Relaxed structures: CaAu2Sn7

A uniaxial stress strained CaAu2Sn7 along [001]. Positive strain is tensile. Indices refer to the conventional cell of the ordered crystal (I4/mmm). The atoms and the rest of the lattice relaxed, so that the only stress is the imposed one.

CaAu2Sn7 (I4/mmm), +0.75% uniaxial strain along [001], relaxed in r2SCAN:
{"group": "I4/mmm", "cell": {"a": 4.688, "c": 23.92}, "sites": [["Au", "4e", 0, 0, 0.1788], ["Ca", "2a", 0, 0, 0], ["Sn", "2b", 0, 0, 0.5], ["Sn", "4d", 0, 0.5, 0.25], ["Sn", "8g", 0, 0.5, 0.1046]]}

CaAu2Sn7 (I4/mmm), +0.75% uniaxial strain along [001], relaxed in PBEsol:
{"group": "I4/mmm", "cell": {"a": 4.705, "c": 23.134}, "sites": [["Au", "4e", 0, 0, 0.1778], ["Ca", "2a", 0, 0, 0], ["Sn", "2b", 0, 0, 0.5], ["Sn", "4d", 0, 0.5, 0.25], ["Sn", "8g", 0, 0.5, 0.1037]]}

CaAu2Sn7 (I4/mmm), +0.75% uniaxial strain along [001], relaxed in HSE06:
{"group": "I4/mmm", "cell": {"a": 4.716, "c": 23.658}, "sites": [["Au", "4e", 0, 0, 0.1784], ["Ca", "2a", 0, 0, 0], ["Sn", "2b", 0, 0, 0.5], ["Sn", "4d", 0, 0.5, 0.25], ["Sn", "8g", 0, 0.5, 0.1046]]}

CaAu2Sn7 (I4/mmm), +1.5% uniaxial strain along [001], relaxed in r2SCAN:
{"group": "I4/mmm", "cell": {"a": 4.676, "c": 24.098}, "sites": [["Au", "4e", 0, 0, 0.1788], ["Ca", "2a", 0, 0, 0], ["Sn", "2b", 0, 0, 0.5], ["Sn", "4d", 0, 0.5, 0.25], ["Sn", "8g", 0, 0.5, 0.1047]]}

CaAu2Sn7 (I4/mmm), +1.5% uniaxial strain along [001], relaxed in PBEsol:
{"group": "I4/mmm", "cell": {"a": 4.689, "c": 23.306}, "sites": [["Au", "4e", 0, 0, 0.1779], ["Ca", "2a", 0, 0, 0], ["Sn", "2b", 0, 0, 0.5], ["Sn", "4d", 0, 0.5, 0.25], ["Sn", "8g", 0, 0.5, 0.1038]]}

CaAu2Sn7 (I4/mmm), +1.5% uniaxial strain along [001], relaxed in HSE06:
{"group": "I4/mmm", "cell": {"a": 4.702, "c": 23.834}, "sites": [["Au", "4e", 0, 0, 0.1784], ["Ca", "2a", 0, 0, 0], ["Sn", "2b", 0, 0, 0.5], ["Sn", "4d", 0, 0.5, 0.25], ["Sn", "8g", 0, 0.5, 0.1047]]}

CaAu2Sn7 (I4/mmm), +2.25% uniaxial strain along [001], relaxed in r2SCAN:
{"group": "I4/mmm", "cell": {"a": 4.665, "c": 24.276}, "sites": [["Au", "4e", 0, 0, 0.1788], ["Ca", "2a", 0, 0, 0], ["Sn", "2b", 0, 0, 0.5], ["Sn", "4d", 0, 0.5, 0.25], ["Sn", "8g", 0, 0.5, 0.1048]]}

CaAu2Sn7 (I4/mmm), +2.25% uniaxial strain along [001], relaxed in PBEsol:
{"group": "I4/mmm", "cell": {"a": 4.674, "c": 23.479}, "sites": [["Au", "4e", 0, 0, 0.178], ["Ca", "2a", 0, 0, 0], ["Sn", "2b", 0, 0, 0.5], ["Sn", "4d", 0, 0.5, 0.25], ["Sn", "8g", 0, 0.5, 0.104]]}

CaAu2Sn7 (I4/mmm), +2.25% uniaxial strain along [001], relaxed in HSE06:
{"group": "I4/mmm", "cell": {"a": 4.689, "c": 24.01}, "sites": [["Au", "4e", 0, 0, 0.1785], ["Ca", "2a", 0, 0, 0], ["Sn", "2b", 0, 0, 0.5], ["Sn", "4d", 0, 0.5, 0.25], ["Sn", "8g", 0, 0.5, 0.1048]]}

CaAu2Sn7 (I4/mmm), +2.25% uniaxial strain along [001], other dimensions held, relaxed in r2SCAN:
{"group": "I4/mmm", "cell": {"a": 4.702, "c": 24.276}, "sites": [["Au", "4e", 0, 0, 0.1792], ["Ca", "2a", 0, 0, 0], ["Sn", "2b", 0, 0, 0.5], ["Sn", "4d", 0, 0.5, 0.25], ["Sn", "8g", 0, 0.5, 0.1051]]}

CaAu2Sn7 (I4/mmm), +2.25% uniaxial strain along [001], other dimensions held, relaxed in PBEsol:
{"group": "I4/mmm", "cell": {"a": 4.72, "c": 23.479}, "sites": [["Au", "4e", 0, 0, 0.1783], ["Ca", "2a", 0, 0, 0], ["Sn", "2b", 0, 0, 0.5], ["Sn", "4d", 0, 0.5, 0.25], ["Sn", "8g", 0, 0.5, 0.1043]]}

CaAu2Sn7 (I4/mmm), +2.25% uniaxial strain along [001], other dimensions held, relaxed in HSE06:
{"group": "I4/mmm", "cell": {"a": 4.732, "c": 24.01}, "sites": [["Au", "4e", 0, 0, 0.1788], ["Ca", "2a", 0, 0, 0], ["Sn", "2b", 0, 0, 0.5], ["Sn", "4d", 0, 0.5, 0.25], ["Sn", "8g", 0, 0.5, 0.1051]]}
